Relaxed surfaces of GeBe2O4 (I-42d)

Miller indices refer to the conventional cell with roughly a = 6.2 Å, c = 6.3 Å. A slab's termination, or an adsorbate's site, needn't be the most stable one. Unless it was free, the lattice is the bulk crystal's, which may come from another functional.

A (101) slab (24 Be, 12 Ge and 48 O atoms), relaxed in r2SCAN:
84
Lattice="6.2734 0 0 0 8.7931 0 0 0 27.0874" pbc="T T F"
O 4.821 1.645 7.516
Be 0.04 2.18 7.678
O 1.271 5.868 7.699
Be 4.86 0.106 7.797
O 1.426 1.442 8.016
Be 1.586 4.412 7.951
O 3.417 8.594 8.148
O 0.199 3.622 8.179
O 2.979 3.718 8.198
O 6.159 8.224 8.225
Ge 3.141 1.906 8.429
O 4.52 6.065 8.38
Ge 6.201 6.478 8.592
Be 0.8 0.397 9.175
Be 3.816 4.857 9.184
Ge 3.209 7.496 9.547
Ge 6.219 3.23 9.918
O 6.001 1.471 10.003
O 2.791 5.838 10.034
O 3.366 1.754 10.196
O 1.743 8.382 10.18
O 4.75 4.057 10.307
O 0.197 6.134 10.326
O 4.576 8.062 10.541
O 1.465 3.724 10.598
Be 4.646 0.877 10.813
Be 1.518 5.375 10.89
Be 2.436 2.592 11.308
Be 5.519 6.992 11.334
Be 1.582 8.639 11.797
Be 4.652 4.303 11.916
O 1.442 1.487 12.092
O 4.557 5.907 12.173
O 4.79 1.171 12.432
O 3.346 3.439 12.413
O 0.218 7.849 12.36
O 1.66 5.579 12.514
O 6.025 3.705 12.661
O 2.889 8.129 12.669
Ge 6.262 1.98 12.966
Ge 3.115 6.426 13.032
Be 3.846 0.348 13.523
Be 0.709 4.732 13.565
Ge 3.125 3.099 14.121
Ge 6.252 7.446 14.056
O 2.889 1.375 14.427
O 6.025 5.743 14.419
O 4.797 8.294 14.574
O 0.209 1.641 14.674
O 1.653 3.909 14.655
O 3.354 6.024 14.728
O 1.42 7.965 14.915
O 4.579 3.593 14.995
Be 1.515 0.777 15.171
Be 4.718 5.234 15.29
Be 5.573 2.488 15.78
Be 2.383 6.88 15.754
Be 4.654 8.498 16.198
Be 1.509 4.202 16.274
O 4.601 1.355 16.489
O 1.44 5.811 16.546
O 1.613 1.023 16.78
O 3.334 7.738 16.762
O 0.23 3.326 16.891
O 4.88 5.49 16.908
O 2.864 3.608 17.084
O 5.928 8.034 17.054
Ge 3.082 1.849 17.169
Ge 0.072 6.377 17.54
Be 0.679 0.222 17.904
Be 3.937 4.682 17.912
Ge 3.065 7.394 18.495
Ge 0.005 3.173 18.659
O 1.383 7.808 18.708
O 6.115 1.362 18.889
O 3.336 1.458 18.909
O 0.281 5.278 18.939
O 3.022 5.649 18.862
Be 4.722 0.668 19.137
O 4.563 3.637 19.071
Be 1.723 4.974 19.291
Be 3.177 2.9 19.409
O 4.408 8.004 19.388
O 1.684 3.434 19.572
